Relaxed structures from a DFT study of these cases:
- pentakis(dimethylamido)tantalum adsorbed on a full inhibitor layer of aniline (bound by aniline → C6H6N* + ½ H2; 1.9 per nm²) on bare Ru(0001)
- the reaction Ta(NMe2)5 → C10H29N5Ta* + H* (by C-H scission; Ta(NMe2)5 = pentakis(dimethylamido)tantalum) at a full inhibitor layer of aniline (bound by aniline → C6H6N* + ½ H2; 1.9 per nm²) on bare Ru(0001)
- the reaction [C6H5N]H* + Ta(NMe2)5 → [C6H5N]Ta(NMe2)4* + HNMe2 (Ta(NMe2)5 = pentakis(dimethylamido)tantalum) at a full inhibitor layer of aniline (bound by aniline → C6H6N* + ½ H2; 1.9 per nm²) on bare Ru(0001)
- the reaction Ta(NMe2)5 → Ta(NMe2)4* + NMe2* (Ta(NMe2)5 = pentakis(dimethylamido)tantalum) at a full inhibitor layer of aniline (bound by aniline → C6H6N* + ½ H2; 1.9 per nm²) on bare Ru(0001)
- pentakis(dimethylamido)tantalum adsorbed on a full inhibitor layer of aniline (bound by aniline → C6H6N* + ½ H2; 1.9 per nm²), less one molecule per cell, on bare Ru(0001)
- the reaction Ta(NMe2)5 → C10H29N5Ta* + H* (by C-H scission; Ta(NMe2)5 = pentakis(dimethylamido)tantalum) at a full inhibitor layer of aniline (bound by aniline → C6H6N* + ½ H2; 1.9 per nm²), less one molecule per cell, on bare Ru(0001)
- the reaction Ta(NMe2)5 → Ta(NMe2)4* + NMe2* (Ta(NMe2)5 = pentakis(dimethylamido)tantalum) at a full inhibitor layer of aniline (bound by aniline → C6H6N* + ½ H2; 1.9 per nm²), less one molecule per cell, on bare Ru(0001)
- the reaction [C6H5N]H* + Ta(NMe2)5 → [C6H5N]Ta(NMe2)4* + HNMe2 (Ta(NMe2)5 = pentakis(dimethylamido)tantalum) at a full inhibitor layer of aniline (bound by aniline → C6H6N* + ½ H2; 1.9 per nm²), less one molecule per cell, on bare Ru(0001)

They can include metastable forms and reference structures, such as a clean host or a free molecule. Learned potentials proposed many of the starting structures, and made any amorphous part.

A slab (C22H42N7Ru100Ta), relaxed in r2SCAN+rVV10 with the first 50 atoms held:
172
Lattice="13.485 0 0 -6.7425 11.6784 0 0 0 27.5" pbc="T T F"
Ru 0 1.557 6
Ru 2.697 1.557 6
Ru 5.394 1.557 6
Ru 8.091 1.557 6
Ru 10.788 1.557 6
Ru -1.349 3.893 6
Ru 1.348 3.893 6
Ru 4.045 3.893 6
Ru 6.742 3.893 6
Ru 9.439 3.893 6
Ru -2.697 6.229 6
Ru 0 6.229 6
Ru 2.697 6.229 6
Ru 5.394 6.229 6
Ru 8.091 6.229 6
Ru -4.046 8.564 6
Ru -1.349 8.564 6
Ru 1.348 8.564 6
Ru 4.045 8.564 6
Ru 6.742 8.564 6
Ru -5.394 10.9 6
Ru -2.697 10.9 6
Ru 0 10.9 6
Ru 2.697 10.9 6
Ru 5.394 10.9 6
Ru 1.348 0.779 8.126
Ru 4.045 0.779 8.126
Ru 6.742 0.779 8.126
Ru 9.439 0.779 8.126
Ru 12.136 0.779 8.126
Ru 0 3.114 8.126
Ru 2.697 3.114 8.126
Ru 5.394 3.114 8.126
Ru 8.091 3.114 8.126
Ru 10.788 3.114 8.126
Ru -1.349 5.45 8.126
Ru 1.348 5.45 8.126
Ru 4.045 5.45 8.126
Ru 6.742 5.45 8.126
Ru 9.439 5.45 8.126
Ru -2.697 7.786 8.126
Ru 0 7.786 8.126
Ru 2.697 7.786 8.126
Ru 5.394 7.786 8.126
Ru 8.091 7.786 8.126
Ru -4.046 10.121 8.126
Ru -1.349 10.121 8.126
Ru 1.348 10.121 8.126
Ru 4.045 10.121 8.126
Ru 6.742 10.121 8.126
Ru 2.682 1.556 10.237
Ru 8.09 1.551 10.241
Ru 10.812 1.57 10.242
Ru 1.321 3.912 10.25
Ru 4.053 3.893 10.232
Ru 6.738 3.886 10.242
Ru 9.463 3.906 10.245
Ru 2.692 6.228 10.244
Ru 5.395 6.215 10.224
Ru -1.352 8.56 10.241
Ru 4.036 8.555 10.236
Ru 6.745 8.557 10.238
Ru -2.689 10.901 10.237
Ru 2.699 10.883 10.245
Ru 5.385 10.905 10.24
Ru -0.027 1.568 10.285
Ru 5.392 1.551 10.254
Ru -1.358 3.895 10.267
Ru -2.693 6.218 10.271
Ru -0.001 6.205 10.254
Ru 8.086 6.231 10.261
Ru -4.047 8.569 10.267
Ru 1.346 8.571 10.257
Ru -5.382 10.913 10.251
Ru -0.005 10.904 10.258
Ru 9.439 0.778 12.243
Ru 2.686 3.143 12.243
Ru 1.349 0.794 12.267
Ru 6.789 0.819 12.328
Ru 4.015 0.853 12.345
Ru 5.396 3.142 12.274
Ru 8.158 3.105 12.259
Ru 9.478 5.417 12.285
Ru 1.339 5.459 12.289
Ru -2.694 7.787 12.261
Ru 0.039 7.79 12.274
Ru 2.658 7.8 12.281
Ru 5.376 7.767 12.266
Ru -4.02 10.148 12.337
Ru 1.384 10.096 12.282
Ru 4.08 10.127 12.339
Ru 6.767 10.129 12.258
Ru 12.078 0.695 12.386
Ru 0.027 3.093 12.426
Ru 10.806 3.129 12.353
Ru 4.01 5.448 12.381
Ru 6.79 5.388 12.367
Ru 8.083 7.805 12.353
Ru -1.305 10.093 12.386
Ru -1.361 5.534 12.561
N 4.726 11.064 14.141
C 3.125 0.174 14.45
C 5.61 0.272 14.44
H 9.546 2.056 14.384
C 5.891 4.576 14.422
C 4.243 6.416 14.449
C 6.69 6.942 14.415
C 5.316 7.394 14.37
H -0.402 7.939 14.364
H 6.633 10.071 14.415
H 9.51 0.075 14.504
C 4.329 0.941 14.469
N 6.74 1.023 14.474
N 0.286 2.943 14.539
H 2.39 2.941 14.532
C 4.517 5.027 14.498
C 6.957 5.527 14.495
H -3.132 7.347 14.494
N 7.719 7.85 14.47
C -2.326 9.785 14.521
C -3.617 10.416 14.485
C -1.108 10.508 14.523
H 0.4 0.841 14.559
H 6.115 3.548 14.714
N -1.422 6.101 14.659
H 7.524 0.436 14.755
H 2.22 0.679 14.755
H 8.347 3.276 14.801
Ta -1.451 4.049 14.828
H 1.645 4.53 14.787
H 3.288 6.773 14.825
H 5.106 8.344 14.824
H 4.323 1.953 14.858
H 3.8 4.35 14.936
H 7.933 5.222 14.852
H 0.613 6.595 14.904
H 8.531 7.381 14.86
H -2.28 8.78 14.89
H -4.461 9.894 14.93
H -0.203 10.052 14.915
C 1.547 3.467 15.028
C -0.371 7.043 15.025
C 5.783 10.505 14.974
H 10.036 5.748 15.101
C -2.727 6.564 15.149
C 3.639 11.39 15.057
H 12.394 1.49 15.163
C -0.008 1.661 15.158
C 9.19 2.68 15.203
H 5.401 9.707 15.618
H 3.317 10.49 15.602
N 10.257 3.499 15.709
H 6.193 11.243 15.668
H 10.675 0.475 15.794
H 8.76 2.037 15.985
H 1.643 3.326 16.113
H -0.5 7.411 16.051
H 0.376 1.617 16.182
H -2.654 6.931 16.181
H 8.829 4.683 16.733
H 0.646 5.747 16.746
N -0.783 4.181 16.806
C 9.759 4.129 16.933
H 11.727 2.391 17.374
H 10.484 4.819 17.355
C 0.108 5.125 17.453
H 9.513 3.373 17.692
C -1.077 3.138 17.779
H -0.159 2.63 18.114
H 0.868 4.601 18.052
H -0.432 5.788 18.151
H -1.541 3.562 18.684

A slab (C22H42N7Ru100Ta), relaxed in r2SCAN+rVV10 with the first 50 atoms held:
172
Lattice="13.485 0 0 -6.7425 11.6784 0 0 0 27.5" pbc="T T F"
Ru 0 1.557 6
Ru 2.697 1.557 6
Ru 5.394 1.557 6
Ru 8.091 1.557 6
Ru 10.788 1.557 6
Ru -1.349 3.893 6
Ru 1.348 3.893 6
Ru 4.045 3.893 6
Ru 6.742 3.893 6
Ru 9.439 3.893 6
Ru -2.697 6.229 6
Ru 0 6.229 6
Ru 2.697 6.229 6
Ru 5.394 6.229 6
Ru 8.091 6.229 6
Ru -4.046 8.564 6
Ru -1.349 8.564 6
Ru 1.348 8.564 6
Ru 4.045 8.564 6
Ru 6.742 8.564 6
Ru -5.394 10.9 6
Ru -2.697 10.9 6
Ru 0 10.9 6
Ru 2.697 10.9 6
Ru 5.394 10.9 6
Ru 1.348 0.779 8.126
Ru 4.045 0.779 8.126
Ru 6.742 0.779 8.126
Ru 9.439 0.779 8.126
Ru 12.136 0.779 8.126
Ru 0 3.114 8.126
Ru 2.697 3.114 8.126
Ru 5.394 3.114 8.126
Ru 8.091 3.114 8.126
Ru 10.788 3.114 8.126
Ru -1.349 5.45 8.126
Ru 1.348 5.45 8.126
Ru 4.045 5.45 8.126
Ru 6.742 5.45 8.126
Ru 9.439 5.45 8.126
Ru -2.697 7.786 8.126
Ru 0 7.786 8.126
Ru 2.697 7.786 8.126
Ru 5.394 7.786 8.126
Ru 8.091 7.786 8.126
Ru -4.046 10.121 8.126
Ru -1.349 10.121 8.126
Ru 1.348 10.121 8.126
Ru 4.045 10.121 8.126
Ru 6.742 10.121 8.126
Ru 2.684 1.553 10.237
Ru 8.085 1.557 10.245
Ru 10.817 1.576 10.246
Ru 1.313 3.913 10.249
Ru 4.056 3.895 10.233
Ru 6.734 3.889 10.237
Ru 2.692 6.223 10.247
Ru 5.392 6.217 10.229
Ru -1.355 8.561 10.239
Ru 4.035 8.556 10.236
Ru 6.74 8.557 10.234
Ru -5.387 10.915 10.249
Ru -2.69 10.904 10.234
Ru 2.695 10.881 10.235
Ru 5.387 10.906 10.247
Ru -0.021 1.572 10.286
Ru 5.391 1.553 10.258
Ru -1.349 3.888 10.268
Ru 9.462 3.902 10.252
Ru -2.688 6.221 10.264
Ru -0.002 6.199 10.267
Ru 8.086 6.23 10.252
Ru -4.046 8.567 10.261
Ru 1.347 8.571 10.257
Ru -0.003 10.904 10.257
Ru 9.444 0.8 12.245
Ru 2.68 3.143 12.243
Ru 1.338 0.777 12.267
Ru 4.022 0.838 12.345
Ru 6.785 0.813 12.329
Ru 5.406 3.144 12.272
Ru 8.15 3.11 12.26
Ru 10.782 3.137 12.34
Ru 9.467 5.418 12.273
Ru 1.333 5.47 12.299
Ru -2.689 7.783 12.259
Ru 0.038 7.784 12.273
Ru 2.656 7.796 12.282
Ru 5.366 7.784 12.271
Ru 8.074 7.822 12.335
Ru -4.025 10.146 12.328
Ru 1.377 10.082 12.278
Ru 6.766 10.123 12.262
Ru 4.057 10.159 12.332
Ru 12.095 0.706 12.377
Ru 6.793 5.395 12.38
Ru 4.023 5.451 12.394
Ru -1.304 10.089 12.375
Ru 0.018 3.082 12.516
Ru -1.353 5.51 12.534
H 2.568 2.767 14.142
N 4.559 11.247 14.095
H 9.57 0.873 14.221
H -3.3 7.14 14.327
C 3.155 0.156 14.445
C 5.64 0.193 14.444
C 5.992 4.63 14.439
C 6.677 7.028 14.401
C 5.291 7.427 14.38
H -0.398 7.817 14.429
N 7.662 7.99 14.433
C 4.376 0.893 14.467
N 6.785 0.923 14.483
C 4.598 5.023 14.502
C 7.011 5.629 14.496
C 4.26 6.401 14.46
C -2.353 9.727 14.488
C -3.625 10.397 14.471
C -1.114 10.426 14.514
N 0.496 2.894 14.629
H 9.054 3.586 14.606
N -1.519 6.017 14.645
H 7.561 0.309 14.728
H 0.414 0.767 14.662
H 6.255 3.616 14.744
H 6.263 10.104 14.687
C 10.16 0.125 14.804
H 2.262 0.672 14.758
H 1.972 4.363 14.763
H 5.065 8.368 14.848
H -2.337 8.705 14.821
H 4.402 1.904 14.862
C 1.865 3.283 14.858
Ta -1.249 3.976 14.865
H 7.995 5.375 14.861
H 3.295 6.71 14.853
H 8.488 7.603 14.884
H -4.485 9.905 14.916
H -0.224 9.941 14.904
H 3.922 4.318 14.957
H 9.96 5.604 15.133
H 0.503 6.434 15.06
C -2.848 6.457 15.07
C -0.466 6.928 15.091
C 5.39 10.611 15.111
H 2.739 11.013 15.154
C 0.131 1.633 15.272
H 12.523 1.567 15.334
C 9.239 3.26 15.636
H 10.498 0.716 15.659
H 4.801 9.872 15.67
H 8.744 2.288 15.763
H 2.246 2.95 15.828
N 10.663 3.188 15.904
H 5.734 11.332 15.861
H -2.815 6.956 16.045
H -0.66 7.295 16.105
H 0.559 1.555 16.279
H 8.746 3.953 16.337
N -0.473 4.449 16.755
H 1.602 4.886 17.077
C 10.812 2.585 17.227
H 10.295 1.618 17.281
H -2.325 5.344 17.259
H 1.141 3.2 17.351
C 0.794 4.231 17.434
H 11.857 2.44 17.492
C -1.316 5.232 17.65
H -0.907 6.234 17.846
H 10.346 3.218 17.994
H 0.688 4.426 18.505
H -1.403 4.74 18.628

A slab (C22H42N7Ru100Ta), relaxed in r2SCAN+rVV10 with the first 50 atoms held:
172
Lattice="13.485 0 0 -6.7425 11.6784 0 0 0 27.5" pbc="T T F"
Ru 0 1.557 6
Ru 2.697 1.557 6
Ru 5.394 1.557 6
Ru 8.091 1.557 6
Ru 10.788 1.557 6
Ru -1.349 3.893 6
Ru 1.348 3.893 6
Ru 4.045 3.893 6
Ru 6.742 3.893 6
Ru 9.439 3.893 6
Ru -2.697 6.229 6
Ru 0 6.229 6
Ru 2.697 6.229 6
Ru 5.394 6.229 6
Ru 8.091 6.229 6
Ru -4.046 8.564 6
Ru -1.349 8.564 6
Ru 1.348 8.564 6
Ru 4.045 8.564 6
Ru 6.742 8.564 6
Ru -5.394 10.9 6
Ru -2.697 10.9 6
Ru 0 10.9 6
Ru 2.697 10.9 6
Ru 5.394 10.9 6
Ru 1.348 0.779 8.126
Ru 4.045 0.779 8.126
Ru 6.742 0.779 8.126
Ru 9.439 0.779 8.126
Ru 12.136 0.779 8.126
Ru 0 3.114 8.126
Ru 2.697 3.114 8.126
Ru 5.394 3.114 8.126
Ru 8.091 3.114 8.126
Ru 10.788 3.114 8.126
Ru -1.349 5.45 8.126
Ru 1.348 5.45 8.126
Ru 4.045 5.45 8.126
Ru 6.742 5.45 8.126
Ru 9.439 5.45 8.126
Ru -2.697 7.786 8.126
Ru 0 7.786 8.126
Ru 2.697 7.786 8.126
Ru 5.394 7.786 8.126
Ru 8.091 7.786 8.126
Ru -4.046 10.121 8.126
Ru -1.349 10.121 8.126
Ru 1.348 10.121 8.126
Ru 4.045 10.121 8.126
Ru 6.742 10.121 8.126
Ru 2.691 1.562 10.245
Ru -1.348 3.902 10.249
Ru 1.354 3.898 10.227
Ru 4.051 3.891 10.249
Ru 6.745 3.886 10.248
Ru 9.436 3.901 10.247
Ru -0.004 6.219 10.25
Ru 5.392 6.228 10.23
Ru -1.35 8.553 10.246
Ru 4.042 8.568 10.239
Ru -2.693 10.901 10.226
Ru 5.397 10.897 10.238
Ru 5.398 1.55 10.263
Ru 0 1.561 10.267
Ru 8.094 1.552 10.256
Ru 10.793 1.558 10.258
Ru -2.691 6.227 10.258
Ru 2.704 6.232 10.263
Ru 8.082 6.235 10.267
Ru -4.044 8.56 10.265
Ru 1.349 8.567 10.263
Ru 6.745 8.563 10.25
Ru -5.394 10.904 10.251
Ru -0.002 10.905 10.264
Ru 2.702 10.908 10.257
Ru 1.326 0.805 12.304
Ru 4.029 0.826 12.317
Ru 9.462 0.764 12.304
Ru 12.151 0.753 12.324
Ru 0.022 3.095 12.305
Ru 2.656 3.135 12.283
Ru 5.399 3.114 12.292
Ru 8.121 3.109 12.275
Ru 10.784 3.112 12.3
Ru 4.035 5.435 12.35
Ru 6.778 5.412 12.335
Ru 9.476 5.432 12.295
Ru 1.347 5.453 12.286
Ru -2.667 7.761 12.296
Ru 0.05 7.77 12.282
Ru 2.665 7.823 12.311
Ru 5.38 7.838 12.326
Ru -4.046 10.128 12.316
Ru -1.315 10.076 12.35
Ru 1.397 10.1 12.293
Ru 4.036 10.163 12.291
Ru 6.722 10.157 12.284
Ru 6.773 0.801 12.355
Ru -1.33 5.439 12.368
Ru 8.111 7.791 12.355
H -1.319 2.321 13.382
C 2.961 0.003 14.396
C 5.454 0.06 14.445
C 4.181 0.759 14.445
C 6.797 7.008 14.446
C 4.311 7.094 14.425
C -2.525 9.572 14.44
N 6.595 0.806 14.488
C 5.451 4.91 14.455
C -0.934 5.412 14.519
C 6.732 5.559 14.486
C 4.233 5.661 14.493
N 7.973 7.692 14.492
C 5.568 7.778 14.459
C -3.791 10.251 14.463
C -1.284 10.286 14.497
H 2.035 0.521 14.65
H 0.089 5.034 14.587
H 9.901 5.309 14.553
H 9.752 3.099 14.65
H 5.418 3.857 14.742
H 8.725 7.054 14.748
H 3.418 7.66 14.697
H -2.516 8.516 14.717
H 7.385 0.227 14.777
H -0.924 6.49 14.762
H -4.657 9.722 14.847
H 9.507 1.366 14.864
H 4.173 1.759 14.865
H 2.064 3.63 14.907
H 7.579 5.021 14.9
H 3.349 5.212 14.924
H 5.626 8.786 14.856
H -0.399 9.796 14.894
H 6.623 11.459 15.242
H 11.745 0.468 15.267
C 9.502 2.343 15.398
N -1.772 4.701 15.435
C -3.053 5.332 15.55
H 8.462 2.501 15.727
H 1.686 2.144 15.77
H -2.949 6.397 15.812
C 12.577 0.173 15.908
C 1.876 3.203 15.916
H 1.406 5.795 16.075
H 9.792 4.843 16.284
N 10.437 2.352 16.486
H 2.798 3.331 16.505
H 5.509 11.015 16.547
N 0.747 3.829 16.556
N -0.432 1.285 16.703
Ta -1.182 3.166 16.715
C 1.082 5.194 16.938
H 9.926 0.367 17.021
H 1.43 0.324 17.058
H 0.221 5.696 17.383
C 10.022 1.364 17.475
C 0.62 0.839 17.599
H 1.906 5.199 17.665
H 9.04 1.626 17.894
H 1.059 1.676 18.141
H 0.224 0.122 18.333
H 10.74 1.297 18.293
H 9.971 4.039 18.428
N -1.434 3.766 18.586
H 0.583 3.62 19.16
C 10.772 4.167 19.152
H -2.687 5.22 19.464
C -0.387 3.859 19.589
H 10.534 3.565 20.039
H -0.338 4.875 20.006
H -0.581 3.171 20.422

A slab (C22H42N7Ru100Ta), relaxed in r2SCAN+rVV10 with the first 50 atoms held:
172
Lattice="13.485 0 0 -6.7425 11.6784 0 0 0 27.5" pbc="T T F"
Ru 0 1.557 6
Ru 2.697 1.557 6
Ru 5.394 1.557 6
Ru 8.091 1.557 6
Ru 10.788 1.557 6
Ru -1.349 3.893 6
Ru 1.348 3.893 6
Ru 4.045 3.893 6
Ru 6.742 3.893 6
Ru 9.439 3.893 6
Ru -2.697 6.229 6
Ru 0 6.229 6
Ru 2.697 6.229 6
Ru 5.394 6.229 6
Ru 8.091 6.229 6
Ru -4.046 8.564 6
Ru -1.349 8.564 6
Ru 1.348 8.564 6
Ru 4.045 8.564 6
Ru 6.742 8.564 6
Ru -5.394 10.9 6
Ru -2.697 10.9 6
Ru 0 10.9 6
Ru 2.697 10.9 6
Ru 5.394 10.9 6
Ru 1.348 0.779 8.126
Ru 4.045 0.779 8.126
Ru 6.742 0.779 8.126
Ru 9.439 0.779 8.126
Ru 12.136 0.779 8.126
Ru 0 3.114 8.126
Ru 2.697 3.114 8.126
Ru 5.394 3.114 8.126
Ru 8.091 3.114 8.126
Ru 10.788 3.114 8.126
Ru -1.349 5.45 8.126
Ru 1.348 5.45 8.126
Ru 4.045 5.45 8.126
Ru 6.742 5.45 8.126
Ru 9.439 5.45 8.126
Ru -2.697 7.786 8.126
Ru 0 7.786 8.126
Ru 2.697 7.786 8.126
Ru 5.394 7.786 8.126
Ru 8.091 7.786 8.126
Ru -4.046 10.121 8.126
Ru -1.349 10.121 8.126
Ru 1.348 10.121 8.126
Ru 4.045 10.121 8.126
Ru 6.742 10.121 8.126
Ru 2.692 1.561 10.242
Ru 10.788 1.569 10.242
Ru -1.356 3.886 10.208
Ru 1.351 3.895 10.245
Ru 6.74 3.884 10.246
Ru 5.39 6.228 10.229
Ru -1.347 8.555 10.241
Ru 4.04 8.565 10.24
Ru 6.745 8.557 10.247
Ru -2.693 10.9 10.226
Ru 5.396 1.549 10.264
Ru 0.001 1.561 10.271
Ru 8.095 1.554 10.257
Ru 4.049 3.888 10.256
Ru 9.455 3.894 10.253
Ru -2.699 6.233 10.268
Ru 0.005 6.227 10.257
Ru 2.704 6.231 10.255
Ru 8.079 6.232 10.267
Ru -4.044 8.562 10.267
Ru 1.346 8.566 10.262
Ru -5.391 10.902 10.258
Ru 0 10.906 10.26
Ru 2.702 10.903 10.252
Ru 5.398 10.898 10.252
Ru 12.125 0.742 12.315
Ru 1.333 0.81 12.315
Ru 4.034 0.816 12.319
Ru 6.775 0.802 12.346
Ru 9.478 0.782 12.297
Ru 0.002 3.115 12.329
Ru 2.66 3.129 12.289
Ru 5.393 3.112 12.293
Ru 8.159 3.104 12.284
Ru 4.031 5.434 12.345
Ru 6.772 5.407 12.324
Ru 9.448 5.444 12.286
Ru -1.345 5.463 12.34
Ru 1.365 5.469 12.288
Ru -2.668 7.76 12.3
Ru 0.041 7.754 12.29
Ru 2.657 7.818 12.312
Ru 5.377 7.83 12.323
Ru -4.035 10.125 12.314
Ru -1.308 10.07 12.348
Ru 1.401 10.105 12.288
Ru 6.723 10.137 12.3
Ru 4.025 10.159 12.293
Ru 10.789 3.113 12.381
Ru 8.111 7.783 12.357
H 13.45 0.019 13.389
C -1.42 3.883 13.97
H -1.202 5.106 14.05
H -0.317 3.449 14.095
C 5.493 0.036 14.443
C 6.786 6.967 14.446
C 4.298 7.08 14.425
C -2.442 9.526 14.439
C -3.738 11.609 14.429
C 4.208 0.708 14.453
N 6.618 0.803 14.479
C 5.409 4.884 14.453
C 6.698 5.52 14.478
C 4.202 5.648 14.496
N 7.975 7.63 14.496
C 5.565 7.75 14.457
C -3.721 10.182 14.465
C -1.217 10.263 14.498
H 2.072 0.429 14.688
H 5.368 3.831 14.737
H 8.721 6.973 14.733
H 3.412 7.658 14.696
H -2.41 8.467 14.704
H 7.421 0.238 14.755
H 2.2 3.179 14.797
H -4.577 9.626 14.832
H 4.19 1.71 14.867
H 9.577 4.301 14.866
H 7.537 4.97 14.89
H 3.302 5.205 14.901
H 5.633 8.757 14.854
H -0.316 9.787 14.872
H 9.74 2.006 14.963
H 0.925 5.259 15.142
N -1.943 3.636 15.257
H 9.483 0.335 15.457
C 10.392 4.45 15.597
H -2.828 5.519 15.577
H 7.21 10.797 15.7
H 5.515 11.286 15.658
C 9.587 1.368 15.834
C 2.001 2.97 15.876
H 2.061 1.897 16.019
C 0.715 4.922 16.174
H 8.631 1.639 16.308
N 0.711 3.472 16.273
C 6.381 11.18 16.313
H 2.811 3.451 16.448
H -0.245 5.346 16.474
H 10.028 4.195 16.593
Ta -1.038 2.49 16.742
N 10.692 1.46 16.76
H 1.498 5.355 16.816
N -0.028 0.769 16.935
H 6.166 10.418 17.076
H 1.956 0.187 17.41
H 3.66 11.162 17.461
C 10.481 0.51 17.845
C 1.058 0.61 17.885
H 1.335 1.566 18.332
H 9.543 0.728 18.375
N -1.248 3.369 18.505
H 11.297 0.544 18.568
H 10.159 3.067 18.669
H -5.975 11.602 18.693
H 0.779 3.881 18.75
C 10.983 3.496 19.234
C -0.163 3.941 19.29
H 10.76 4.554 19.429
H -0.367 4.996 19.52
H 11.042 2.989 20.207
H -0.056 3.413 20.247

A slab (C22H42N7Ru100Ta), relaxed in r2SCAN+rVV10 with the first 50 atoms held:
172
Lattice="13.485 0 0 -6.7425 11.6784 0 0 0 27.5" pbc="T T F"
Ru 0 1.557 6
Ru 2.697 1.557 6
Ru 5.394 1.557 6
Ru 8.091 1.557 6
Ru 10.788 1.557 6
Ru -1.349 3.893 6
Ru 1.348 3.893 6
Ru 4.045 3.893 6
Ru 6.742 3.893 6
Ru 9.439 3.893 6
Ru -2.697 6.229 6
Ru 0 6.229 6
Ru 2.697 6.229 6
Ru 5.394 6.229 6
Ru 8.091 6.229 6
Ru -4.046 8.564 6
Ru -1.349 8.564 6
Ru 1.348 8.564 6
Ru 4.045 8.564 6
Ru 6.742 8.564 6
Ru -5.394 10.9 6
Ru -2.697 10.9 6
Ru 0 10.9 6
Ru 2.697 10.9 6
Ru 5.394 10.9 6
Ru 1.348 0.779 8.126
Ru 4.045 0.779 8.126
Ru 6.742 0.779 8.126
Ru 9.439 0.779 8.126
Ru 12.136 0.779 8.126
Ru 0 3.114 8.126
Ru 2.697 3.114 8.126
Ru 5.394 3.114 8.126
Ru 8.091 3.114 8.126
Ru 10.788 3.114 8.126
Ru -1.349 5.45 8.126
Ru 1.348 5.45 8.126
Ru 4.045 5.45 8.126
Ru 6.742 5.45 8.126
Ru 9.439 5.45 8.126
Ru -2.697 7.786 8.126
Ru 0 7.786 8.126
Ru 2.697 7.786 8.126
Ru 5.394 7.786 8.126
Ru 8.091 7.786 8.126
Ru -4.046 10.121 8.126
Ru -1.349 10.121 8.126
Ru 1.348 10.121 8.126
Ru 4.045 10.121 8.126
Ru 6.742 10.121 8.126
Ru 2.691 1.563 10.248
Ru 10.794 1.558 10.243
Ru -1.344 3.889 10.249
Ru 1.35 3.898 10.241
Ru 2.696 6.235 10.247
Ru 5.392 6.23 10.221
Ru -1.349 8.551 10.244
Ru 4.041 8.563 10.233
Ru 6.744 8.561 10.248
Ru -2.695 10.909 10.222
Ru 5.401 10.902 10.248
Ru 5.414 1.545 10.288
Ru 8.083 1.542 10.27
Ru -0.002 1.562 10.261
Ru 4.053 3.886 10.25
Ru 6.744 3.881 10.254
Ru 9.446 3.896 10.252
Ru -2.699 6.226 10.265
Ru 0.007 6.223 10.252
Ru 8.09 6.232 10.255
Ru -4.045 8.56 10.26
Ru 1.348 8.565 10.254
Ru -5.395 10.905 10.25
Ru 0.007 10.921 10.27
Ru 2.699 10.91 10.253
Ru 1.312 0.818 12.311
Ru 4.03 0.82 12.331
Ru 9.479 0.757 12.288
Ru 12.138 0.771 12.309
Ru 0.011 3.115 12.307
Ru 2.656 3.133 12.281
Ru 5.396 3.115 12.303
Ru 8.121 3.098 12.302
Ru 10.818 3.124 12.293
Ru 1.324 5.438 12.297
Ru 4.028 5.437 12.325
Ru 6.774 5.42 12.322
Ru 9.489 5.432 12.291
Ru -1.34 5.455 12.307
Ru -2.667 7.733 12.308
Ru 0.031 7.739 12.29
Ru 2.655 7.81 12.3
Ru 5.375 7.832 12.316
Ru 8.101 7.797 12.35
Ru -4.054 10.128 12.312
Ru -1.318 10.084 12.294
Ru 1.389 10.1 12.287
Ru 4.052 10.156 12.283
Ru 6.718 10.163 12.285
Ru 6.812 0.759 12.545
H 7.993 3.138 14.334
C -2.656 9.534 14.348
C 2.956 0.029 14.426
C 5.563 4.854 14.357
C 4.281 6.947 14.424
C 6.77 7.03 14.434
C -1.367 10.174 14.403
C 4.216 0.708 14.46
C 4.289 5.515 14.46
C 6.793 5.584 14.451
C 5.496 7.719 14.451
N 7.921 7.755 14.49
C -3.875 10.279 14.454
C -1.276 11.631 14.457
H 5.603 3.785 14.572
H -2.69 8.47 14.605
H 9.075 0.046 14.689
H 2.065 0.599 14.699
N 6.665 0.576 14.662
H 9.319 2.029 14.684
H 3.354 7.445 14.709
H 7.682 5.113 14.846
H 8.692 7.139 14.753
H -0.533 9.624 14.825
H 3.314 9.666 14.768
H -4.76 9.786 14.839
H 4.255 1.713 14.854
H 3.445 4.988 14.891
H 5.487 8.718 14.876
C 8.755 2.844 15.141
H 9.439 3.699 15.232
H 1.618 9.54 15.263
H 4.605 11.519 15.252
C 2.589 9.949 15.547
N 2.528 11.411 15.656
C 10.628 0.194 16.002
H 10.674 1.279 16.036
H 5.482 2.981 16.111
N 8.122 2.489 16.359
H 2.907 9.523 16.497
Ta 7.299 0.619 16.759
H -1.795 9.184 16.846
H 3.934 2.51 16.851
H 7.328 4.377 16.921
C 5.008 2.67 17.034
H -2.225 10.9 16.958
H 4.152 11.474 16.98
H 0.543 8.495 17.132
C 8.019 3.606 17.285
N -0.189 10.47 17.335
H 8.993 4.09 17.441
C -1.601 10.118 17.387
N 5.645 1.474 17.535
H 5.089 3.497 17.753
C 0.56 9.333 17.844
H 9.936 1.981 17.888
H 1.595 9.599 18.044
H 7.65 3.257 18.25
H -1.914 9.947 18.427
N 8.438 0.618 18.478
C 9.636 1.396 18.749
H 3.999 1.08 18.792
C 5.092 1.177 18.843
H 0.119 8.96 18.779
H 10.477 0.749 19.041
H 5.497 0.257 19.25
H 5.313 1.99 19.55
H 9.468 2.083 19.592
H 0.473 11.007 19.63
C 1.362 11.62 19.723
H 2.187 10.975 20.063
H 7.93 0.676 20.523
